Relaxed structures from a DFT study of the gas-phase ligand exchange PtCl2(CO)2 + Al(CH3)3 → Pt(CH3)Cl(CO)2 + Al(CH3)2Cl

They can include metastable forms and fragments. Learned potentials proposed many of the starting structures.

A free molecule (3 C, 1 Cl, 3 H, 2 O and 1 Pt atoms, singlet), relaxed in ωB97X-D3(BJ):
10
pbc="F F F"
Pt -0.196 0.101 0.449
C 1.095 -0.664 -0.972
H 1.105 -1.755 -0.835
H 2.095 -0.272 -0.734
H 0.855 -0.432 -2.019
C -1.166 0.839 -0.969
O -1.733 1.275 -1.851
C -1.31 0.739 1.994
O -1.893 1.066 2.903
Cl 1.147 -0.896 2.033

The products' complex (1 Al, 5 C, 2 Cl, 9 H, 2 O and 1 Pt atoms, singlet), relaxed in ωB97X-D3(BJ):
20
pbc="F F F"
Pt -1.249 -0.256 1.595
C -1.076 -0.959 3.311
O -0.952 -1.366 4.361
C -2.433 -1.711 0.803
O -3.128 -2.482 0.367
Cl -1.334 0.854 -0.478
Cl 0.214 -2.27 -0.641
Al 0.516 -0.281 -1.49
C 2.09 0.583 -0.724
H 2.011 1.684 -0.729
H 2.287 0.26 0.311
H 2.986 0.322 -1.315
C 0.033 -0.161 -3.374
H -0.952 -0.614 -3.576
H 0.77 -0.687 -4.005
H -0.003 0.886 -3.722
C -0.097 1.321 2.263
H 0.769 1.393 1.59
H 0.258 1.255 3.3
H -0.713 2.227 2.154

The reactants' complex (1 Al, 5 C, 2 Cl, 9 H, 2 O and 1 Pt atoms, singlet), relaxed in ωB97X-D3(BJ):
20
pbc="F F F"
Pt -1.429 1.721 0.821
C -2.674 0.473 0.061
O -3.46 -0.237 -0.325
C -2.073 3.264 -0.084
O -2.426 4.199 -0.606
Cl -0.503 -0.04 1.991
Cl -0.024 3.181 1.864
Al 0.789 -0.841 0.007
C 1.382 0.878 -0.76
H 1.835 1.553 -0.016
H 2.158 0.672 -1.521
H 0.59 1.444 -1.284
C 2.082 -1.94 0.989
H 1.595 -2.744 1.569
H 2.686 -1.343 1.694
H 2.789 -2.431 0.296
C -0.629 -1.783 -1.002
H -1.358 -2.314 -0.365
H -1.19 -1.152 -1.713
H -0.14 -2.563 -1.615

The products' complex (1 Al, 5 C, 2 Cl, 9 H, 2 O and 1 Pt atoms, singlet), relaxed in ωB97X-D3(BJ):
20
pbc="F F F"
Pt -1.423 -0.813 1.16
C -1.574 0.627 2.594
O -1.637 1.391 3.418
C -3.243 -1.142 0.917
O -4.343 -1.358 0.751
Cl -0.699 2.271 0.143
Cl 0.912 -0.593 1.321
Al 1.085 1.112 -0.354
C 0.852 0.145 -2.033
H -0.174 -0.236 -2.163
H 1.545 -0.709 -2.124
H 1.055 0.818 -2.884
C 2.745 1.985 0.172
H 2.701 2.362 1.208
H 2.961 2.849 -0.48
H 3.608 1.301 0.102
C -1.142 -2.298 -0.25
H -1.784 -2.171 -1.135
H -0.093 -2.263 -0.567
H -1.354 -3.279 0.204
